Relaxed surfaces of ScZr3N3 (Cm)

Miller indices refer to the conventional cell with roughly a = 10.8 Å, b = 3.2 Å, c = 5.5 Å, beta = 102.5°. A slab's termination, or an adsorbate's site, needn't be the most stable one. Unless it was free, the lattice is the bulk crystal's, which may come from another functional.

A (31-1) slab (15 N, 5 Sc and 15 Zr atoms), relaxed in PBEsol with the first 7 atoms held:
35
Lattice="6.4218 0 0 3.1193 6.3906 0 0 0 24.2766" pbc="T T F"
N 1.579 1.608 12.123
Zr 3.122 3.253 12.062
N 7.944 4.786 12.128
Zr 6.318 6.373 12.137
Sc 6.435 3.229 12.152
N 4.781 4.78 12.166
Zr 3.192 6.349 12.214
N 4.765 1.602 7.498
N 7.947 4.804 7.518
Zr 6.288 0.08 7.576
N 1.549 1.593 7.582
Sc 3.23 0.059 7.673
Zr 6.453 3.147 7.699
Zr 3.111 3.168 7.696
N 3.188 0.015 9.841
Zr 4.766 1.627 9.8
Sc 1.627 1.625 9.902
N 3.142 3.18 9.858
N 6.407 3.176 9.887
Zr 4.807 4.752 9.922
Zr 7.937 4.794 9.87
Zr 1.58 1.581 14.388
N 6.389 3.211 14.402
Sc 4.805 4.82 14.408
Zr 7.928 4.854 14.355
N 3.165 6.381 14.441
N 6.32 6.38 14.413
Zr 4.849 1.573 14.482
Sc 0.086 0.047 16.62
Zr 3.152 0.078 16.588
Zr 6.364 3.151 16.574
N 1.606 1.61 16.733
Zr 3.294 3.136 16.692
N 4.762 4.783 16.737
N 4.823 1.594 16.788

A (001) slab (9 N, 3 Sc and 9 Zr atoms), relaxed in PBEsol with the first 7 atoms held:
21
Lattice="3.2206 0 0 1.6103 5.3299 0 0 0 29.8984" pbc="T T F"
Zr 1.61 2.614 12.954
N 3.221 4.021 13.6
Sc 3.221 0.116 14.32
N 1.61 1.569 14.93
Zr 3.221 3.063 15.596
N 1.61 4.514 16.278
Zr 1.61 0.553 16.945
Zr 1.61 1.555 7.622
N 3.221 2.877 8.156
Sc 1.61 4.343 8.852
N 1.61 0.495 9.437
Zr 3.221 1.959 10.221
N 1.61 3.445 10.825
Zr 3.221 4.803 11.479
Zr 1.61 3.694 18.415
N 3.221 5.085 19.058
Sc 3.221 1.215 19.703
N 1.61 2.639 20.414
Zr 3.221 4.19 21.057
N 3.221 0.31 21.734
Zr 1.61 1.659 22.272

A (101) slab (15 N, 5 Sc and 15 Zr atoms), relaxed in PBEsol with the first 7 atoms held:
35
Lattice="3.2206 0 0 0 12.9268 0 0 0 24.0808" pbc="T T F"
N 0 0.035 12.023
Zr 1.61 1.67 11.997
N 0 3.273 12.004
Zr 1.61 4.796 12.03
Zr 1.61 8.243 12.04
N 0 9.791 12.032
Sc 1.61 11.387 12.083
N 0 0.009 7.442
N 0 6.459 7.516
N 0 9.713 7.51
Zr 1.61 1.466 7.612
Zr 1.61 5.038 7.627
Sc 1.61 8.193 7.606
Zr 1.61 11.313 7.679
N 1.61 4.875 9.743
Zr 0 0.139 9.808
N 1.61 1.701 9.761
Sc 0 3.293 9.845
Zr 0 6.526 9.813
N 1.61 8.117 9.757
Zr 0 9.623 9.805
Zr 0 3.387 14.24
Zr 0 9.774 14.241
N 1.61 4.947 14.286
Sc 0 6.535 14.283
N 1.61 8.123 14.305
N 1.61 11.379 14.281
Zr 0 12.917 14.26
Zr 1.61 4.884 16.411
Zr 1.61 8.026 16.443
Sc 1.61 1.77 16.492
N 0 6.551 16.545
Zr 1.61 11.573 16.474
N 0 0.063 16.608
N 0 3.302 16.569

A (201) slab (12 N, 4 Sc and 12 Zr atoms), relaxed in PBEsol with the first 12 atoms held:
28
Lattice="3.2206 0 0 1.6103 8.401 0 0 0 27.9272" pbc="T T F"
N 1.61 1.501 11.343
Zr 1.61 8.355 11.766
N 3.221 6.787 12.228
Sc 1.61 5.285 12.708
N 3.221 3.734 13.085
Zr 1.61 2.244 13.507
Zr 3.221 7.322 14.42
N 1.61 5.847 14.803
Zr 3.221 4.301 15.226
N 1.61 2.733 15.688
Sc 3.221 1.231 16.168
N 3.221 8.081 16.546
Zr 1.61 6.908 7.635
N 3.221 5.483 7.853
Zr 1.61 4.032 8.511
N 3.221 2.484 8.785
Sc 1.61 1.042 9.184
N 1.61 7.796 9.572
Zr 3.221 6.315 10.073
Zr 3.221 2.967 11.003
Zr 1.61 6.581 16.918
Zr 1.61 3.262 17.843
N 3.221 1.794 18.302
Zr 1.61 0.16 18.713
N 1.61 7.067 19.157
Sc 3.221 5.586 19.505
N 1.61 4.043 20.053
Zr 3.221 2.656 20.297
